Relaxed surfaces of Tb2Ge5Zn3 (Pm)

Miller indices refer to the conventional cell with roughly a = 7.2 Å, b = 4.2 Å, c = 6.7 Å, beta = 90.2°. A slab's termination, or an adsorbate's site, needn't be the most stable one. Unless it was free, the lattice is the bulk crystal's, which may come from another functional.

A (001) slab (10 Ge, 4 Tb and 6 Zn atoms), relaxed in r2SCAN with the first 8 atoms held:
20
Lattice="4.1905 0 0 0 7.2211 0 0 0 27.0419" pbc="T T F"
Ge 2.095 1.21 11.888
Ge 0 4.791 11.985
Zn 2.095 6.06 12.455
Zn 0 2.327 12.59
Zn 2.095 1.251 14.452
Ge 0 4.773 14.525
Ge 2.095 6.04 15.248
Ge 0 2.383 15.267
Ge 0 4.779 7.589
Zn 2.095 1.212 8.201
Ge 2.095 5.959 8.449
Ge 0 2.453 8.493
Tb 0 7.206 10.228
Tb 2.095 3.621 10.268
Tb 0 0.028 17.108
Tb 2.095 3.579 17.056
Ge 0 4.805 18.709
Ge 2.095 1.201 18.793
Zn 0 2.406 19.125
Zn 2.095 6.003 19.074

A (101) slab (15 Ge, 6 Tb and 9 Zn atoms), relaxed in r2SCAN with the first 10 atoms held:
30
Lattice="4.1905 0 0 0 9.8901 0 0 0 28.6633" pbc="T T F"
Ge 2.095 7.222 12.627
Ge 0 5.803 12.965
Tb 0 9.301 13.092
Zn 0 2.695 13.226
Ge 2.095 1.4 13.477
Ge 0 4.566 15.14
Zn 2.095 3.183 15.32
Zn 2.095 0.057 15.512
Tb 2.095 6.636 15.591
Ge 0 8.7 16.036
Ge 2.095 2.589 7.7
Ge 0 1.187 7.962
Tb 0 4.617 8.221
Ge 2.095 6.651 8.265
Zn 0 7.797 8.724
Ge 0 9.865 10.192
Zn 2.095 5.349 10.425
Zn 2.095 8.429 10.364
Tb 2.095 2.038 10.663
Ge 0 4.116 11.112
Ge 2.095 1.939 17.504
Ge 0 0.55 17.913
Tb 0 3.997 18.03
Zn 0 7.289 18.138
Ge 2.095 6.001 18.508
Zn 2.095 8.111 19.729
Ge 0 9.272 20.169
Tb 2.095 1.423 20.423
Zn 2.095 4.444 20.404
Ge 0 3.314 20.937

A (102) slab (20 Ge, 8 Tb and 12 Zn atoms), relaxed in r2SCAN with the first 16 atoms held:
40
Lattice="4.1905 0 0 0 15.9435 0 0 0 28.3846" pbc="T T F"
Tb 0 12.318 11.956
Zn 2.095 5.81 12.18
Ge 0 7.181 12.438
Ge 2.095 14.09 12.938
Zn 0 15.398 13.1
Tb 2.095 9.009 13.508
Ge 0 2.491 13.815
Ge 2.095 3.945 13.933
Zn 2.095 12.182 14.457
Ge 0 10.834 14.57
Tb 0 5.778 15.019
Zn 2.095 15.214 15.242
Ge 0 0.641 15.5
Ge 2.095 7.55 16.001
Zn 0 8.859 16.163
Tb 2.095 2.47 16.57
Ge 2.095 1.131 7.785
Ge 0 15.709 7.902
Tb 0 2.932 8.965
Ge 0 13.752 9.338
Ge 2.095 4.832 9.608
Zn 2.095 12.519 9.603
Zn 0 5.883 10.288
Ge 0 8.918 10.477
Tb 2.095 15.635 10.511
Ge 2.095 10.379 10.896
Zn 2.095 2.945 11.304
Ge 0 1.522 11.54
Ge 0 11.93 16.891
Ge 2.095 13.394 16.954
Zn 2.095 5.511 17.386
Ge 0 4.304 17.564
Zn 2.095 9.145 17.879
Tb 0 15.266 18.15
Ge 0 10.106 18.682
Zn 0 2.319 18.98
Ge 2.095 1.086 19.197
Tb 2.095 11.985 19.533
Zn 2.095 14.904 20.44
Ge 0 13.619 20.622

A (201) slab (20 Ge, 8 Tb and 12 Zn atoms), relaxed in r2SCAN with the first 18 atoms held:
40
Lattice="4.1905 0 0 0 15.3273 0 0 0 27.0462" pbc="T T F"
Zn 0 15.147 11.047
Ge 2.095 14.002 11.702
Ge 0 6.409 11.774
Tb 2.095 4.312 12.017
Tb 0 11.995 11.978
Ge 2.095 9.876 12.208
Ge 0 2.208 12.257
Zn 2.095 0.956 12.872
Ge 0 8.642 12.985
Zn 2.095 13.386 14.061
Zn 0 5.784 14.233
Ge 2.095 4.639 14.887
Ge 0 12.374 14.959
Tb 0 2.632 15.164
Tb 2.095 10.277 15.203
Ge 2.095 0.513 15.393
Ge 0 8.172 15.443
Zn 2.095 6.92 16.058
Zn 2.095 1.558 8.118
Ge 2.095 8.024 8.351
Zn 0 9.285 8.423
Ge 0 0.436 8.557
Ge 2.095 3.938 8.856
Tb 0 6.107 8.894
Tb 2.095 13.709 8.906
Ge 0 11.69 8.954
Zn 2.095 10.479 9.67
Ge 0 2.767 9.82
Zn 2.095 7.482 10.807
Ge 0 14.595 16.184
Zn 2.095 4.031 17.306
Zn 0 11.576 17.427
Tb 2.095 0.876 18.243
Ge 0 2.923 18.248
Tb 0 8.488 18.254
Ge 2.095 10.486 18.282
Ge 2.095 6.431 18.562
Zn 2.095 12.908 18.591
Ge 0 14.194 18.682
Ge 0 5.209 19.297
